Relaxed structures from a DFT study of C2H4 adsorbed on Si(110), with one H on each top Si atom

They can include metastable forms and reference structures, such as a clean host or a free molecule. Learned potentials proposed many of the starting structures, and made any amorphous part.

A slab (C2H28Si60), relaxed in r2SCAN+rVV10 with the first 24 atoms held:
90
Lattice="11.531 0 0 0 10.8715 0 0 0 31" pbc="T T F"
H 0 0.874 5
H 3.844 0.874 5
H 7.687 0.874 5
H 1.922 3.203 5
H 5.766 3.203 5
H 9.609 3.203 5
H 0 6.309 5
H 3.844 6.309 5
H 7.687 6.309 5
H 1.922 8.639 5
H 5.766 8.639 5
H 9.609 8.639 5
Si 0 0 6.214
Si 3.844 0 6.214
Si 7.687 0 6.214
Si 1.922 4.077 6.214
Si 5.766 4.077 6.214
Si 9.609 4.077 6.214
Si 0 5.436 6.214
Si 3.844 5.436 6.214
Si 7.687 5.436 6.214
Si 1.922 9.513 6.214
Si 5.766 9.513 6.214
Si 9.609 9.513 6.214
Si 0 1.359 8.129
Si 3.844 1.359 8.129
Si 7.688 1.359 8.129
Si 1.922 2.717 8.129
Si 5.766 2.717 8.127
Si 9.61 2.718 8.129
Si 0 6.795 8.129
Si 3.844 6.796 8.127
Si 7.688 6.796 8.128
Si 1.922 8.155 8.129
Si 5.766 8.154 8.129
Si 9.609 8.154 8.129
Si 0 0 10.049
Si 3.845 0.001 10.049
Si 7.687 0.001 10.049
Si 1.922 4.077 10.048
Si 5.766 4.077 10.044
Si 9.609 4.077 10.048
Si 0 5.436 10.048
Si 3.844 5.435 10.044
Si 7.688 5.435 10.046
Si 1.923 9.513 10.049
Si 5.766 9.513 10.048
Si 9.609 9.513 10.049
Si 0 1.359 11.968
Si 3.848 1.363 11.968
Si 7.685 1.363 11.968
Si 1.923 2.718 11.968
Si 5.766 2.728 11.969
Si 9.609 2.719 11.969
Si 0 6.795 11.968
Si 3.845 6.792 11.964
Si 7.687 6.79 11.967
Si 1.923 8.152 11.967
Si 5.766 8.151 11.966
Si 9.608 8.152 11.968
Si 1.923 4.086 13.878
Si 5.767 4.087 13.889
Si 9.61 4.085 13.88
Si 0 5.428 13.879
Si 3.844 5.429 13.878
Si 7.689 5.429 13.884
Si 1.923 9.521 13.877
Si 5.766 9.521 13.875
Si 9.609 9.521 13.877
Si 0 10.862 13.878
Si 3.845 10.864 13.877
Si 7.687 10.864 13.877
H 0.001 0.863 15.092
H 3.846 0.864 15.093
H 7.686 0.863 15.093
H 1.924 3.214 15.093
H 5.765 3.184 15.079
H 9.612 3.211 15.092
H 0.001 6.301 15.092
H 3.825 6.322 15.076
H 7.704 6.319 15.084
H 1.925 8.649 15.092
H 5.767 8.647 15.09
H 9.607 8.649 15.092
H 5.522 6.802 16.949
H 4.204 4.733 17.155
C 5.91 5.93 17.463
C 5.202 4.815 17.573
H 6.907 6.015 17.88
H 5.588 3.941 18.082

A slab (C2H28Si60), relaxed in r2SCAN+rVV10 with the first 24 atoms held:
90
Lattice="11.531 0 0 0 10.8715 0 0 0 31" pbc="T T F"
H 0 0.874 5
H 3.844 0.874 5
H 7.687 0.874 5
H 1.922 3.203 5
H 5.766 3.203 5
H 9.609 3.203 5
H 0 6.309 5
H 3.844 6.309 5
H 7.687 6.309 5
H 1.922 8.639 5
H 5.766 8.639 5
H 9.609 8.639 5
Si 0 0 6.214
Si 3.844 0 6.214
Si 7.687 0 6.214
Si 1.922 4.077 6.214
Si 5.766 4.077 6.214
Si 9.609 4.077 6.214
Si 0 5.436 6.214
Si 3.844 5.436 6.214
Si 7.687 5.436 6.214
Si 1.922 9.513 6.214
Si 5.766 9.513 6.214
Si 9.609 9.513 6.214
Si 0 1.36 8.127
Si 3.844 1.36 8.127
Si 7.687 1.359 8.129
Si 1.922 2.718 8.129
Si 5.766 2.718 8.129
Si 9.61 2.718 8.129
Si 0 6.795 8.129
Si 3.844 6.795 8.129
Si 7.687 6.795 8.129
Si 1.922 8.153 8.128
Si 5.766 8.153 8.129
Si 9.609 8.153 8.128
Si 0 -0.001 10.045
Si 3.844 -0.001 10.045
Si 7.688 -0.001 10.048
Si 1.922 4.077 10.048
Si 5.765 4.078 10.049
Si 9.61 4.077 10.048
Si 0.001 5.437 10.049
Si 3.843 5.437 10.049
Si 7.688 5.435 10.047
Si 1.922 9.513 10.046
Si 5.766 9.512 10.048
Si 9.61 9.512 10.048
Si 0 1.356 11.964
Si 3.844 1.355 11.964
Si 7.688 1.359 11.967
Si 1.922 2.715 11.967
Si 5.765 2.717 11.967
Si 9.611 2.717 11.967
Si 0.004 6.797 11.97
Si 3.84 6.797 11.97
Si 7.688 6.793 11.967
Si 1.922 8.164 11.973
Si 5.766 8.152 11.967
Si 9.61 8.152 11.967
Si 1.922 4.08 13.879
Si 5.765 4.084 13.877
Si 9.611 4.084 13.877
Si 0.002 5.426 13.878
Si 3.842 5.426 13.878
Si 7.688 5.426 13.877
Si 1.922 9.53 13.89
Si 5.766 9.52 13.876
Si 9.61 9.52 13.876
Si 3.848 10.868 13.88
Si 7.688 10.862 13.877
Si 11.527 10.867 13.88
H 3.871 0.885 15.079
H 7.688 0.863 15.091
H 11.505 0.885 15.079
H 1.922 3.203 15.091
H 5.764 3.212 15.092
H 9.611 3.212 15.092
H 0.003 6.297 15.094
H 3.842 6.297 15.094
H 7.688 6.299 15.091
H 1.922 8.632 15.084
H 5.766 8.648 15.091
H 9.61 8.648 15.091
C 1.929 0.956 17.52
H 1.01 1.531 17.519
H 2.855 1.518 17.535
H 0.993 9.939 17.483
H 2.837 9.926 17.5
C 1.919 10.502 17.5

A slab (C2H28Si60), relaxed in r2SCAN+rVV10 with the first 24 atoms held:
90
Lattice="11.531 0 0 0 10.8715 0 0 0 31" pbc="T T F"
H 0 0.874 5
H 3.844 0.874 5
H 7.687 0.874 5
H 1.922 3.203 5
H 5.766 3.203 5
H 9.609 3.203 5
H 0 6.309 5
H 3.844 6.309 5
H 7.687 6.309 5
H 1.922 8.639 5
H 5.766 8.639 5
H 9.609 8.639 5
Si 0 0 6.214
Si 3.844 0 6.214
Si 7.687 0 6.214
Si 1.922 4.077 6.214
Si 5.766 4.077 6.214
Si 9.609 4.077 6.214
Si 0 5.436 6.214
Si 3.844 5.436 6.214
Si 7.687 5.436 6.214
Si 1.922 9.513 6.214
Si 5.766 9.513 6.214
Si 9.609 9.513 6.214
Si 0 1.36 8.129
Si 3.844 1.359 8.128
Si 7.688 1.36 8.129
Si 1.922 2.717 8.128
Si 5.766 2.718 8.128
Si 9.609 2.718 8.13
Si 0 6.796 8.126
Si 3.844 6.796 8.129
Si 7.688 6.795 8.127
Si 1.922 8.155 8.129
Si 5.766 8.154 8.129
Si 9.609 8.155 8.129
Si 3.844 0.001 10.047
Si 7.689 0.003 10.05
Si 1.922 4.076 10.047
Si 5.766 4.076 10.047
Si 0 5.435 10.042
Si 3.844 5.435 10.047
Si 7.687 5.434 10.044
Si 1.921 9.515 10.048
Si 5.766 9.515 10.048
Si 9.609 9.514 10.048
Si 11.53 0.003 10.05
Si 9.609 4.076 10.052
Si 3.844 1.358 11.967
Si 7.691 1.362 11.972
Si 11.528 1.361 11.972
Si 1.922 2.716 11.967
Si 5.766 2.716 11.967
Si 9.61 2.728 11.982
Si 0.001 6.794 11.958
Si 3.844 6.795 11.966
Si 7.687 6.795 11.96
Si 1.922 8.154 11.965
Si 5.766 8.154 11.965
Si 9.61 8.152 11.965
Si 1.922 4.086 13.874
Si 5.766 4.086 13.875
Si 9.61 4.104 13.895
Si 0.007 5.438 13.872
Si 3.844 5.427 13.876
Si 7.681 5.437 13.874
Si 1.921 9.519 13.878
Si 5.766 9.52 13.878
Si 9.609 9.514 13.88
Si 3.843 10.861 13.878
Si 7.689 10.86 13.88
Si 11.529 10.86 13.88
H 3.843 0.863 15.092
H 7.69 0.86 15.095
H 11.529 0.86 15.096
H 1.919 3.215 15.09
H 5.769 3.215 15.09
H 9.611 3.23 15.109
H 0.033 6.332 15.066
H 3.844 6.3 15.09
H 7.656 6.33 15.07
H 1.922 8.645 15.092
H 5.766 8.646 15.091
H 9.608 8.635 15.091
H 8.391 7.237 17.429
H 10.853 7.28 17.406
C 8.977 6.338 17.581
C 10.302 6.361 17.569
H 8.424 5.42 17.744
H 10.889 5.462 17.719

A slab (C2H28Si60), relaxed in r2SCAN+rVV10 with the first 24 atoms held:
90
Lattice="11.531 0 0 0 10.8715 0 0 0 31" pbc="T T F"
H 0 0.874 5
H 3.844 0.874 5
H 7.687 0.874 5
H 1.922 3.203 5
H 5.766 3.203 5
H 9.609 3.203 5
H 0 6.309 5
H 3.844 6.309 5
H 7.687 6.309 5
H 1.922 8.639 5
H 5.766 8.639 5
H 9.609 8.639 5
Si 0 0 6.214
Si 3.844 0 6.214
Si 7.687 0 6.214
Si 1.922 4.077 6.214
Si 5.766 4.077 6.214
Si 9.609 4.077 6.214
Si 0 5.436 6.214
Si 3.844 5.436 6.214
Si 7.687 5.436 6.214
Si 1.922 9.513 6.214
Si 5.766 9.513 6.214
Si 9.609 9.513 6.214
Si 0.001 1.359 8.129
Si 3.845 1.359 8.129
Si 7.688 1.359 8.129
Si 1.923 2.717 8.129
Si 5.766 2.718 8.129
Si 9.61 2.717 8.127
Si 0.001 6.796 8.127
Si 3.844 6.795 8.129
Si 7.688 6.796 8.128
Si 1.923 8.155 8.129
Si 5.766 8.155 8.129
Si 9.61 8.154 8.129
Si 0 0.001 10.049
Si 3.845 0 10.049
Si 7.689 0.002 10.049
Si 1.923 4.077 10.048
Si 5.767 4.077 10.049
Si 9.61 4.078 10.044
Si 0.001 5.435 10.043
Si 3.845 5.436 10.048
Si 7.688 5.436 10.046
Si 1.923 9.514 10.049
Si 5.767 9.513 10.049
Si 9.61 9.513 10.049
Si 3.845 1.36 11.968
Si 7.692 1.362 11.969
Si 11.529 1.362 11.969
Si 1.922 2.719 11.969
Si 5.768 2.719 11.969
Si 9.611 2.728 11.968
Si 0.001 6.791 11.962
Si 3.845 6.795 11.968
Si 7.69 6.792 11.967
Si 1.922 8.152 11.967
Si 5.768 8.152 11.968
Si 9.611 8.152 11.967
Si 1.922 4.088 13.879
Si 5.768 4.087 13.88
Si 9.613 4.09 13.885
Si 0.004 5.434 13.878
Si 3.846 5.428 13.879
Si 7.689 5.431 13.883
Si 1.922 9.521 13.877
Si 5.768 9.521 13.878
Si 9.611 9.518 13.879
Si 0 10.863 13.878
Si 3.845 10.862 13.877
Si 7.691 10.863 13.878
H 0 0.864 15.093
H 3.844 0.863 15.092
H 7.691 0.863 15.093
H 1.921 3.215 15.094
H 5.767 3.213 15.094
H 9.613 3.184 15.073
H 0.019 6.329 15.073
H 3.845 6.302 15.093
H 7.678 6.317 15.086
H 1.921 8.649 15.092
H 5.768 8.649 15.092
H 9.611 8.643 15.093
H 10.965 4.168 17.199
H 8.508 4.347 17.243
C 10.465 5.069 17.541
C 9.144 5.165 17.564
H 11.101 5.885 17.861
H 8.645 6.064 17.904

A slab (C2H28Si60), relaxed in r2SCAN+rVV10 with the first 24 atoms held:
90
Lattice="11.531 0 0 0 10.8715 0 0 0 31" pbc="T T F"
H 0 0.874 5
H 3.844 0.874 5
H 7.687 0.874 5
H 1.922 3.203 5
H 5.766 3.203 5
H 9.609 3.203 5
H 0 6.309 5
H 3.844 6.309 5
H 7.687 6.309 5
H 1.922 8.639 5
H 5.766 8.639 5
H 9.609 8.639 5
Si 0 0 6.214
Si 3.844 0 6.214
Si 7.687 0 6.214
Si 1.922 4.077 6.214
Si 5.766 4.077 6.214
Si 9.609 4.077 6.214
Si 0 5.436 6.214
Si 3.844 5.436 6.214
Si 7.687 5.436 6.214
Si 1.922 9.513 6.214
Si 5.766 9.513 6.214
Si 9.609 9.513 6.214
Si 0 1.358 8.129
Si 3.843 1.359 8.128
Si 7.689 1.359 8.129
Si 1.921 2.719 8.127
Si 5.766 2.718 8.129
Si 9.611 2.719 8.127
Si 0 6.793 8.136
Si 3.842 6.797 8.127
Si 7.689 6.796 8.127
Si 1.921 8.153 8.129
Si 5.766 8.151 8.126
Si 9.611 8.153 8.129
Si 1.92 4.082 10.042
Si 5.765 4.088 10.041
Si 9.612 4.083 10.041
Si 3.841 5.442 10.047
Si 7.69 5.442 10.048
Si 5.767 9.506 10.045
Si -0.001 10.864 10.045
Si 3.846 10.863 10.042
Si 7.687 10.865 10.044
Si 0 5.445 10.068
Si 1.921 9.506 10.053
Si 9.611 9.504 10.054
Si 3.852 1.365 11.947
Si 7.681 1.37 11.947
Si 1.925 2.707 11.945
Si 9.608 2.715 11.947
Si 11.53 1.357 11.956
Si 5.765 2.732 11.956
Si 0.002 6.778 12.02
Si 3.842 6.795 11.973
Si 7.69 6.794 11.975
Si 1.918 8.152 11.982
Si 5.766 8.152 11.97
Si 9.614 8.15 11.983
Si 3.853 0.016 13.864
Si 7.673 0.021 13.861
Si 11.529 0.006 13.878
Si 1.921 4.051 13.859
Si 5.765 4.085 13.877
Si 9.612 4.06 13.864
Si 0.005 5.401 13.945
Si 3.833 5.413 13.874
Si 7.696 5.415 13.878
Si 5.765 9.533 13.87
Si 1.932 9.552 13.871
Si 9.591 9.556 13.87
H 3.857 0.89 15.077
H 7.671 0.892 15.076
H 11.529 0.887 15.086
H 1.964 3.156 15.057
H 5.764 3.202 15.084
H 9.571 3.155 15.055
H 3.821 6.284 15.091
H 7.707 6.287 15.094
H 1.966 8.711 15.105
H 5.768 8.671 15.092
H 9.544 8.718 15.106
C 0.049 6.351 15.588
H 10.831 7.146 15.561
H 1.022 6.847 15.655
H 0.543 4.625 16.831
H 10.357 5.01 16.796
C 11.357 5.448 16.803
H 11.464 6.013 17.732
